Relaxed structures from a DFT study of interstitial O near the interface of SiO2 on Si3N4

They can include metastable forms and reference structures, such as a clean host or a free molecule. Learned potentials proposed many of the starting structures, and made any amorphous part.

A periodic cell (H11N81O76Si97, net moment 2 μB), relaxed in r2SCAN:
265
Lattice="11.3 0 0 0 11.3 0 0.0291 0.0511 25.4063" pbc="T T T"
O 6.339 10.148 0.122
Si 6.903 8.626 0.23
N 1.832 6.482 0.321
Si 3.242 9.744 0.282
O 10.534 10.595 0.305
O 8.998 5.929 0.383
N 10.752 7.872 0.417
Si 9.669 2.256 0.661
O 5.007 5.951 0.812
N 4.219 8.383 0.805
O 11.117 2.955 0.921
N 1.703 9.28 0.852
Si 1.186 2.019 1.041
Si 6.133 4.823 1.092
N 3.809 11.16 1.065
N 8.338 3.101 1.261
Si 3.505 3.835 1.306
Si 5.541 10.924 1.256
Si 10.044 6.628 1.397
N 6.295 1.055 1.589
O 2.586 2.545 1.663
N 5.112 3.528 1.727
N 9.298 0.875 1.824
N 6.667 7.976 1.83
Si 1.567 6.147 1.939
Si 10.654 11.129 1.863
Si 7.806 1.599 2.046
N 11.242 5.522 1.98
N 0.702 0.893 2.209
N 2.747 4.971 2.316
N 7.139 5.286 2.438
Si 5.066 8.431 2.363
Si 1.341 9.202 2.549
Si 5.553 2.167 2.708
Si 8.071 3.892 2.765
N 11.016 9.776 2.84
N 5.244 10.072 2.782
Si 7.438 6.931 2.939
N 9.191 7.096 2.915
H 10.306 9.057 2.928
Si 3.792 11.032 2.858
N 1.522 7.555 3.052
N 7.118 2.55 3.393
Si 11.024 4.632 3.427
H 3.696 6.884 3.479
N 2.419 10.197 3.481
N 4.341 1.275 3.611
N 0.915 3.442 3.733
N 9.524 3.873 3.704
N 4.466 7.501 3.695
Si 0.743 1.708 3.817
Si 2.425 4.257 3.833
H 9.725 1.731 3.989
N 10.504 1.303 4.459
Si 9.723 6.733 4.549
N 11.222 6.004 4.632
N 6.899 7.313 4.595
N 2.479 5.687 4.711
Si 1.403 6.937 4.701
N 1.996 1.155 4.888
N 3.476 3.535 4.975
Si 3.566 1.872 5.082
Si 1.943 10.723 5.071
H 7.463 2.425 5.214
N 8.557 5.534 5.229
Si 5.301 7.202 5.167
Si 9.102 3.949 5.418
N 0.379 10.408 5.647
Si 10.33 0.306 5.777
Si 3.357 4.996 5.945
N 9.317 7.792 5.852
N 8.132 2.669 5.956
N 4.917 5.67 6.029
Si 7.853 6.844 5.965
N 1.904 7.72 6.187
N 3.144 10.149 6.19
H 10.988 4.906 6.303
H 5.654 10.708 6.257
N 8.976 10.684 6.3
N 4.252 1.537 6.641
N 10.303 4.213 6.596
N 5.136 8.287 6.551
Si 3.414 8.534 6.774
Si 9.352 9.088 6.91
Si 4.399 11.125 6.876
N 10.798 0.85 7.303
N 2.3 5.176 7.338
Si 5.849 5.271 7.444
N 7.054 6.563 7.425
Si 0.426 10.635 7.351
Si 7.537 2.472 7.558
N 6.135 3.545 7.619
Si 1.863 6.811 7.717
N 7.771 9.163 7.789
Si 8.087 10.899 7.815
N 6.888 0.852 7.91
Si 6.388 8.15 7.891
N 10.817 9.299 7.932
Si 4.728 2.56 8.042
N 1.691 0.202 8.122
Si 10.283 3.796 8.241
N 0.617 3.155 8.257
N 3.219 7.686 8.294
Si 0.568 1.468 8.431
N 9.001 2.696 8.507
Si 2.008 4.085 8.612
N 4.331 10.804 8.59
N 3.317 3.106 8.841
N 4.947 5.542 8.851
N 0.61 6.969 8.901
Si 5.727 0.369 9.199
Si 0.289 8.623 9.29
Si 2.72 10.91 9.345
N 8.965 11.182 9.278
Si 4.332 7.017 9.444
N 10.213 4.915 9.521
N 5.652 8.15 9.486
N 5.176 1.875 9.635
H 5.289 4.973 9.618
Si 9.465 1.503 9.696
N 1.76 9.534 9.839
N 11.19 1.335 10.034
N 1.7 4.846 10.117
H 9.422 4.776 10.137
Si 0.246 5.774 10.168
N 6.488 10.661 10.295
Si 3.673 2.311 10.378
N 2.653 0.905 10.536
Si 8.049 11.232 10.741
N 8.317 1.657 10.941
N 10.92 8.729 10.857
Si 5.867 9.164 10.871
N 3.843 6.495 11.011
H 8.787 7.129 10.962
Si 1.065 0.973 11.329
Si 2.901 5.024 11.325
Si 1.185 9.267 11.452
N 3.664 3.499 11.662
Si 9.951 7.6 11.726
N 11.138 6.293 11.783
N 4.438 9.163 11.897
O 7.045 8.824 11.963
N 0.943 10.758 12.195
Si 3.732 7.629 12.307
O 1.095 2.11 12.43
N 2.013 8.037 12.396
N 8.568 10.965 12.372
Si 8.684 1.447 12.597
O 2.186 5.434 12.734
N 10.047 2.356 12.897
Si 1.105 6.634 12.912
O 5.55 4.66 13.003
Si 7.343 10.03 13.068
N 5.937 11.076 13.06
Si 4.355 3.559 13.308
N 9.545 8.224 13.269
Si 4.496 10.214 13.333
H 10.15 8.999 13.529
O 3.162 11.089 13.556
O 7.563 1.874 13.687
O 4.965 2.135 13.696
N 4.608 7.02 13.739
Si 1.561 10.86 13.789
Si 0.107 2.154 13.912
Si 5.971 5.933 13.922
O 7.401 6.762 13.851
Si 6.17 1.156 14.038
O 0.791 0.74 14.505
O 0.928 3.443 14.497
O 0.723 6.926 14.467
Si 8.352 7.96 14.481
O 3.451 3.893 14.647
O 1.277 9.513 14.639
N 7.482 9.451 14.682
N 4.762 9.51 14.905
O 10.228 2.139 15.166
Si 4.42 7.888 15.228
O 6.193 5.18 15.348
Si 1.394 8.095 15.402
O 6.191 0.5 15.533
Si 2.136 3.44 15.539
O 2.915 7.671 15.732
Si 6.178 10.153 15.672
O 9.092 7.756 15.901
O 2.35 1.953 16.247
O 5.5 7.384 16.352
Si 10.237 1.997 16.731
O 1.613 4.502 16.702
Si 6.281 5.997 16.735
O 10.452 5.803 16.843
O 0.744 8.283 16.865
O 8.744 1.566 17.16
Si 9.266 6.827 17.214
O 0.045 0.947 17.28
O 6.093 9.913 17.283
Si 1.645 0.931 17.35
O 7.766 6.187 17.357
O 1.966 10.6 17.443
O 10.615 3.355 17.523
Si 0.171 4.705 17.466
O 5.445 5.132 17.771
Si 1.2 9.291 18.068
O 4.678 2.778 18.347
Si 7.972 1.786 18.537
O 7.263 3.247 18.604
O 9.641 7.579 18.619
Si 5.816 10.766 18.643
O 6.839 0.682 18.699
O 2.241 1.571 18.728
Si 5.786 3.897 18.737
O 11.098 9.759 18.743
O 4.364 0.159 18.796
O 0.415 5.178 18.984
Si 3.804 1.648 19.114
O 2.073 8.41 19.16
Si 9.976 8.891 19.523
O 9.031 1.51 19.725
O 8.563 9.626 19.784
O 6.026 9.845 19.972
O 5.707 4.599 20.19
O 3.838 6.588 20.189
Si 0.695 5.021 20.549
Si 2.503 7.497 20.451
O 3.906 2.154 20.649
O 1.795 3.841 20.721
Si 7.374 9.86 20.872
O 1.33 6.473 20.967
O 10.608 8.763 21.034
Si 4.822 5.624 21.069
Si 8.957 1.005 21.252
O 10.638 4.597 21.388
Si 3.105 3.274 21.483
O 7.66 11.336 21.532
O 10.237 0.085 21.621
O 2.899 8.495 21.685
O 3.946 4.582 21.964
O 5.796 6.534 21.972
O 7.298 8.707 22.019
O 8.95 2.418 22.059
Si 10.844 9.973 22.115
O 1.122 10.285 22.364
Si 10.033 3.55 22.499
O 2.656 2.466 22.789
Si 6.828 7.393 22.86
Si 2.204 9.227 22.932
O 11.275 2.665 23.02
O 8.104 6.465 23.272
O 10.145 9.457 23.481
Si 1.41 2.926 23.668
O 9.337 4.299 23.768
O 1.456 4.609 23.759
O 1.302 8.153 23.765
O 3.706 6.551 23.991
O 3.244 9.836 24.04
N 6.142 7.779 24.392
Si 8.336 5.366 24.451
Si 2.567 5.502 24.552
H 9.575 1.785 24.712
O 1.534 1.863 24.894
O 6.919 4.781 25.034
Si 4.724 7.176 25.125
Si 9.99 9.273 25.067
O 3.397 4.244 25.165
Si 1.106 7.998 25.354
O 8.477 8.888 25.364

A periodic cell (H11N81O76Si97, charge -2), relaxed in r2SCAN:
265
Lattice="11.3 0 0 0 11.3 0 0.0291 0.0511 25.4063" pbc="T T T"
O 6.312 10.168 0.126
Si 6.877 8.646 0.234
N 1.802 6.494 0.33
Si 3.22 9.755 0.294
O 10.504 10.612 0.311
O 8.988 5.942 0.364
N 10.725 7.884 0.41
Si 9.634 2.275 0.679
O 4.994 5.956 0.792
N 4.194 8.393 0.805
O 11.092 2.965 0.91
N 1.678 9.292 0.856
Si 1.158 2.031 1.046
Si 6.123 4.832 1.09
N 3.786 11.172 1.067
N 8.313 3.129 1.284
Si 3.481 3.849 1.311
Si 5.518 10.942 1.269
Si 10.015 6.641 1.405
N 6.276 1.072 1.597
O 2.567 2.552 1.647
N 5.091 3.54 1.716
N 9.264 0.891 1.817
N 6.64 7.99 1.819
Si 10.623 11.149 1.879
N 11.21 5.525 1.982
Si 1.532 6.154 1.953
Si 7.782 1.627 2.07
N 0.677 0.903 2.206
N 2.716 4.979 2.316
N 7.116 5.31 2.428
Si 5.042 8.441 2.37
Si 1.313 9.213 2.562
Si 5.524 2.183 2.716
Si 8.048 3.922 2.804
N 10.988 9.786 2.834
N 5.216 10.084 2.782
N 9.164 7.133 2.891
Si 3.762 11.047 2.871
Si 7.408 6.954 2.953
H 10.275 9.075 2.957
N 1.487 7.563 3.058
N 7.08 2.575 3.402
Si 10.993 4.634 3.444
H 3.636 6.917 3.475
N 2.39 10.209 3.484
N 4.314 1.29 3.607
N 0.892 3.443 3.721
N 9.506 3.863 3.725
N 4.426 7.509 3.681
Si 0.717 1.711 3.834
Si 2.397 4.263 3.841
H 9.735 1.881 4.13
N 10.481 1.288 4.457
Si 9.677 6.733 4.535
N 11.182 6.011 4.62
N 6.847 7.402 4.574
N 2.444 5.693 4.711
Si 1.364 6.94 4.721
N 1.979 1.158 4.881
N 3.452 3.543 4.97
Si 3.542 1.88 5.099
N 8.456 5.565 5.104
Si 1.912 10.729 5.093
H 7.446 2.455 5.228
Si 5.264 7.228 5.163
Si 9.056 4.031 5.462
N 0.353 10.421 5.662
Si 10.315 0.327 5.814
N 9.293 7.789 5.839
Si 7.81 6.862 5.922
N 8.118 2.701 5.959
Si 3.328 5.007 5.954
N 4.894 5.677 6.002
N 1.868 7.718 6.198
N 3.116 10.147 6.184
H 5.605 10.714 6.24
N 8.959 10.68 6.281
H 10.879 5.009 6.394
N 5.092 8.294 6.547
N 4.225 1.54 6.639
N 10.2 4.304 6.653
Si 3.377 8.541 6.795
Si 9.336 9.086 6.907
Si 4.362 11.126 6.889
N 10.776 0.848 7.345
N 2.287 5.175 7.344
Si 5.827 5.268 7.422
N 7.026 6.565 7.387
Si 0.394 10.639 7.383
Si 7.523 2.474 7.563
N 6.116 3.548 7.604
Si 1.837 6.797 7.734
N 7.735 9.159 7.752
Si 8.048 10.9 7.779
N 6.851 0.851 7.877
Si 6.356 8.149 7.864
N 10.8 9.276 7.936
N 1.669 0.186 8.137
Si 4.719 2.559 8.058
N 0.635 3.132 8.229
Si 10.3 3.758 8.243
N 3.188 7.683 8.301
Si 0.572 1.469 8.494
N 8.971 2.689 8.521
Si 1.989 4.05 8.61
N 4.298 10.79 8.586
N 3.324 3.113 8.846
N 4.928 5.541 8.827
N 0.59 6.954 8.921
Si 5.694 0.353 9.184
N 8.926 11.164 9.226
Si 0.283 8.617 9.311
Si 4.31 7.005 9.433
Si 2.671 10.949 9.413
N 5.628 8.134 9.456
N 5.176 1.866 9.631
H 5.232 4.938 9.583
N 10.237 4.855 9.56
Si 9.443 1.474 9.685
N 1.732 9.53 9.864
N 11.137 1.347 10.056
N 1.719 4.838 10.124
H 9.428 4.741 10.152
Si 0.255 5.74 10.184
N 6.462 10.626 10.269
Si 3.634 2.251 10.382
N 2.625 0.905 10.561
Si 8.031 11.177 10.686
Si 5.837 9.137 10.839
N 10.905 8.714 10.876
N 8.343 1.573 10.985
N 3.856 6.492 11.012
H 8.797 7.08 10.991
Si 2.926 5.003 11.321
Si 1.162 9.297 11.479
Si 0.627 1.096 11.619
N 3.728 3.501 11.635
Si 9.969 7.567 11.735
N 11.152 6.263 11.808
O 6.981 8.718 11.943
N 4.427 9.167 11.888
Si 3.726 7.634 12.296
N 0.919 10.736 12.292
N 8.598 10.757 12.259
N 2.013 8.03 12.391
Si 8.907 1.187 12.563
O 1.456 2.062 12.645
N 10.503 1.562 12.669
O 2.214 5.422 12.738
Si 1.135 6.625 12.911
O 5.59 4.689 12.973
Si 7.346 9.938 13.004
N 5.998 11.05 13.035
Si 4.428 3.534 13.25
N 9.586 8.176 13.293
Si 4.532 10.23 13.303
H 10.115 9.027 13.467
O 3.241 11.139 13.549
O 7.828 1.684 13.691
O 5.205 2.193 13.652
N 4.632 7.03 13.739
Si 1.655 10.861 13.817
Si 5.984 5.937 13.916
O 7.438 6.733 13.901
Si 6.343 1.133 13.981
Si 0.234 2.027 13.957
O 0.8 6.909 14.49
Si 8.386 7.951 14.492
O 0.888 3.415 14.606
O 3.497 3.823 14.594
N 7.506 9.429 14.647
O 0.94 0.676 14.7
O 1.481 9.486 14.672
N 4.789 9.518 14.892
O 10.236 2.085 15.092
Si 4.47 7.895 15.226
O 6.176 5.162 15.347
Si 1.491 8.071 15.415
O 6.271 0.502 15.496
Si 2.19 3.449 15.523
Si 6.216 10.16 15.626
O 2.997 7.623 15.809
O 9.103 7.802 15.938
O 2.431 2.005 16.309
O 5.586 7.402 16.336
Si 10.268 2.03 16.659
O 1.705 4.555 16.685
Si 6.325 5.995 16.714
O 10.528 5.864 16.819
O 0.794 8.283 16.863
O 8.772 1.639 17.135
Si 9.306 6.832 17.207
O 0.06 1.008 17.298
Si 1.662 0.96 17.336
O 7.826 6.139 17.325
O 6.124 9.934 17.252
O 10.651 3.413 17.408
Si 0.241 4.738 17.404
O 1.971 10.626 17.459
O 5.491 5.171 17.79
Si 1.214 9.307 18.055
O 4.687 2.816 18.365
Si 8.004 1.813 18.513
O 7.279 3.265 18.629
O 9.651 7.561 18.639
Si 5.846 10.791 18.599
O 6.882 0.697 18.669
O 2.249 1.569 18.747
Si 5.806 3.925 18.746
O 11.1 9.754 18.729
O 4.4 0.195 18.771
O 0.445 5.16 18.952
Si 3.813 1.669 19.109
O 2.079 8.437 19.173
Si 9.988 8.887 19.519
O 9.06 1.52 19.704
O 8.574 9.624 19.779
O 6.039 9.869 19.937
O 5.718 4.62 20.205
O 3.828 6.594 20.191
Si 2.495 7.508 20.45
Si 0.698 5.021 20.52
O 3.912 2.16 20.655
O 1.798 3.847 20.719
Si 7.375 9.873 20.85
O 1.317 6.479 20.946
O 10.614 8.773 21.035
Si 4.816 5.638 21.073
Si 8.967 1.017 21.23
O 10.634 4.601 21.354
O 7.666 0.052 21.505
Si 3.104 3.279 21.484
O 10.24 0.095 21.615
O 2.888 8.491 21.698
O 8.947 2.431 22.036
O 3.944 4.589 21.964
O 5.776 6.561 21.973
O 7.278 8.73 22.005
Si 10.841 9.984 22.118
O 1.119 10.292 22.364
Si 10.026 3.568 22.479
O 2.644 2.481 22.792
Si 6.807 7.421 22.862
Si 2.192 9.228 22.944
O 11.266 2.687 23.006
O 8.082 6.491 23.265
O 10.136 9.478 23.482
Si 1.396 2.945 23.672
O 9.316 4.328 23.729
O 1.439 4.628 23.753
O 1.282 8.162 23.772
O 3.679 6.568 23.994
O 3.227 9.845 24.046
Si 8.319 5.384 24.442
N 6.114 7.806 24.385
Si 2.541 5.52 24.565
H 9.527 1.831 24.719
O 1.507 1.878 24.891
O 6.905 4.79 25.019
Si 4.703 7.192 25.126
Si 9.968 9.29 25.073
O 3.369 4.258 25.166
O 8.447 8.906 25.333
Si 1.081 8.011 25.366

A periodic cell (H11N81O76Si97, charge -2), relaxed in r2SCAN:
265
Lattice="11.3 0 0 0 11.3 0 0.0291 0.0511 25.4063" pbc="T T T"
O 6.301 10.14 0.134
Si 6.87 8.619 0.233
N 1.796 6.469 0.342
Si 3.212 9.721 0.295
O 10.5 10.584 0.304
O 9.014 5.883 0.357
N 10.714 7.86 0.411
Si 9.625 2.252 0.672
O 4.998 5.924 0.776
N 4.189 8.361 0.808
O 11.076 2.95 0.922
N 1.672 9.264 0.863
Si 1.146 2.019 1.047
Si 6.128 4.801 1.073
N 3.771 11.141 1.076
N 8.297 3.099 1.274
Si 3.473 3.831 1.323
Si 5.503 10.911 1.276
Si 10.009 6.616 1.41
N 6.258 1.041 1.604
O 2.553 2.536 1.657
N 5.086 3.515 1.714
N 9.252 0.863 1.803
N 6.631 7.965 1.823
Si 10.616 11.125 1.87
N 11.206 5.51 1.998
Si 1.528 6.135 1.967
Si 7.768 1.598 2.062
N 0.667 0.885 2.204
N 2.714 4.96 2.338
N 7.11 5.286 2.42
Si 5.031 8.412 2.376
Si 1.306 9.192 2.57
Si 5.512 2.159 2.72
Si 8.036 3.896 2.789
N 10.979 9.767 2.836
N 5.202 10.056 2.792
N 9.15 7.11 2.901
H 10.267 9.052 2.947
Si 3.751 11.023 2.885
Si 7.394 6.928 2.963
N 1.481 7.545 3.071
N 7.073 2.55 3.394
Si 10.976 4.625 3.459
H 3.621 6.895 3.485
N 2.379 10.186 3.506
N 4.302 1.271 3.629
N 0.872 3.427 3.736
N 9.483 3.855 3.723
N 4.412 7.484 3.692
Si 0.697 1.693 3.836
Si 2.38 4.245 3.861
H 9.71 1.851 4.113
N 10.454 1.256 4.442
N 11.162 6.007 4.635
Si 9.657 6.732 4.559
N 6.824 7.379 4.587
N 2.415 5.673 4.735
Si 1.347 6.929 4.738
N 1.955 1.139 4.894
N 3.429 3.529 4.999
Si 3.519 1.865 5.124
N 8.441 5.563 5.127
Si 1.891 10.711 5.112
H 7.364 2.478 5.221
Si 5.241 7.214 5.183
Si 9.015 4.014 5.448
N 0.329 10.396 5.68
Si 10.283 0.295 5.799
Si 7.784 6.853 5.947
N 9.266 7.788 5.871
N 8.033 2.72 5.956
Si 3.296 4.997 5.986
N 4.859 5.671 6.041
N 1.853 7.71 6.213
N 3.081 10.15 6.235
H 10.902 4.918 6.325
N 8.918 10.675 6.3
H 5.541 10.691 6.431
N 10.209 4.231 6.595
N 5.069 8.286 6.564
N 4.168 1.546 6.694
Si 3.357 8.531 6.815
Si 9.306 9.085 6.949
Si 4.275 11.143 6.999
N 10.754 0.855 7.307
N 2.262 5.183 7.384
N 6.996 6.559 7.415
Si 0.367 10.636 7.403
Si 5.777 5.282 7.476
Si 7.459 2.491 7.564
N 6.055 3.556 7.665
Si 1.813 6.812 7.768
N 7.697 9.162 7.778
Si 7.981 10.905 7.789
N 6.789 0.878 7.926
Si 6.324 8.142 7.902
N 10.775 9.291 7.989
Si 4.667 2.564 8.12
N 1.638 0.206 8.168
N 0.6 3.151 8.244
Si 10.264 3.776 8.211
N 3.164 7.703 8.328
Si 0.533 1.492 8.434
N 8.927 2.711 8.488
Si 1.945 4.073 8.659
N 4.212 10.863 8.715
N 3.271 3.121 8.9
N 4.888 5.57 8.887
N 0.585 6.975 8.964
N 8.877 11.188 9.217
Si 5.656 0.386 9.268
Si 0.274 8.637 9.38
N 10.197 4.885 9.499
Si 4.261 7.038 9.502
N 5.603 8.156 9.498
Si 2.583 10.986 9.496
Si 9.392 1.494 9.624
H 5.2 4.974 9.647
N 5.096 1.881 9.73
N 1.71 9.566 9.93
N 11.073 1.301 9.974
H 9.354 4.84 10.055
N 1.657 4.815 10.183
Si 0.202 5.746 10.207
N 6.472 10.664 10.309
Si 3.564 2.339 10.461
N 2.407 1.043 10.683
Si 8.048 11.207 10.717
N 10.935 8.688 10.943
Si 5.862 9.162 10.888
N 8.407 1.613 11
N 3.747 6.541 11.068
H 8.779 7.176 11.053
Si 0.588 0.931 11.434
Si 2.833 5.065 11.419
Si 1.209 9.235 11.593
N 3.681 3.541 11.733
N 11.057 6.184 11.809
Si 9.994 7.556 11.798
O 7.067 8.776 11.94
N 4.484 9.215 11.918
N 0.833 10.76 12.273
N 8.686 10.814 12.276
Si 3.639 7.721 12.358
Si 9.085 1.242 12.529
N 10.74 1.779 12.561
N 2.089 8.251 12.608
O 2.091 5.358 12.823
O 5.674 4.765 12.915
Si 7.419 9.97 13.029
N 6.041 11.072 13.075
Si 4.575 3.591 13.273
Si 0.524 5.604 13.27
N 9.635 8.182 13.35
Si 4.504 10.271 13.339
O 5.416 2.256 13.558
H 10.307 8.896 13.62
O 3.116 11.074 13.619
O 8.031 1.666 13.725
O 11.072 4.245 13.685
N 4.663 7.069 13.727
Si 6.022 6.019 13.882
O 7.474 6.795 13.866
Si 1.463 10.876 13.869
Si 6.493 1.156 13.978
Si 0.088 2.511 13.993
O 1.685 2.873 14.051
O 0.607 6.72 14.503
Si 8.432 7.96 14.522
O 0.717 0.775 14.575
O 3.804 3.815 14.742
O 1.084 9.514 14.71
N 7.567 9.451 14.673
N 4.819 9.557 14.916
Si 4.428 7.927 15.199
Si 1.343 7.992 15.22
O 10.378 2.496 15.279
O 6.236 5.231 15.304
Si 2.438 3.185 15.422
O 6.368 0.541 15.501
O 2.895 7.692 15.596
Si 6.261 10.187 15.614
O 9.124 7.719 15.97
O 2.603 1.777 16.276
O 1.517 4.206 16.405
O 5.448 7.382 16.385
Si 6.264 6.003 16.708
Si 10.347 1.999 16.786
O 0.785 8.116 16.787
O 10.415 5.638 16.86
O 8.836 1.528 17.109
O 0.143 0.902 17.216
Si 9.279 6.727 17.231
O 6.187 9.917 17.232
Si 1.745 0.802 17.306
Si 0.233 4.578 17.386
O 7.745 6.161 17.379
O 2.008 10.474 17.415
O 10.685 3.257 17.749
O 5.442 5.073 17.712
Si 1.222 9.139 17.96
O 4.694 2.745 18.384
Si 8.027 1.757 18.471
O 7.298 3.211 18.534
Si 5.88 10.738 18.587
O 6.895 0.662 18.666
O 2.269 1.457 18.722
Si 5.821 3.868 18.695
O 9.684 7.437 18.663
O 11.127 9.627 18.668
O 4.425 0.117 18.763
O 0.693 5.135 18.84
Si 3.828 1.583 19.111
O 2.095 8.317 19.117
Si 10.023 8.793 19.499
O 9.08 1.477 19.668
O 8.611 9.543 19.76
O 6.077 9.809 19.916
O 5.778 4.592 20.146
O 3.862 6.54 20.185
Si 0.764 4.955 20.438
Si 2.513 7.44 20.421
O 3.915 2.055 20.663
O 1.841 3.771 20.698
Si 7.413 9.814 20.826
O 1.345 6.405 20.929
Si 4.864 5.579 21.043
O 10.65 8.726 21.022
Si 8.995 0.974 21.194
O 10.668 4.531 21.232
Si 3.14 3.21 21.477
O 7.703 11.299 21.472
O 10.27 0.054 21.583
O 2.875 8.437 21.675
O 4.009 4.51 21.925
O 8.975 2.392 21.995
O 5.807 6.499 21.969
O 7.291 8.691 21.997
Si 10.858 9.942 22.101
Si 10.051 3.545 22.407
O 1.132 10.251 22.367
O 2.671 2.459 22.81
Si 6.815 7.389 22.858
Si 2.197 9.174 22.933
O 11.289 2.677 22.965
O 8.102 6.486 23.278
O 10.138 9.451 23.468
Si 1.405 2.933 23.659
O 9.333 4.321 23.651
O 1.442 4.614 23.74
O 1.281 8.121 23.774
O 3.672 6.541 23.991
O 3.229 9.793 24.044
Si 8.343 5.35 24.422
N 6.109 7.782 24.377
Si 2.532 5.502 24.57
H 9.533 1.823 24.705
O 1.488 1.876 24.891
O 6.924 4.763 25.006
Si 4.7 7.166 25.12
Si 9.961 9.264 25.06
O 3.351 4.239 25.179
O 8.44 8.883 25.327
Si 1.072 7.984 25.369
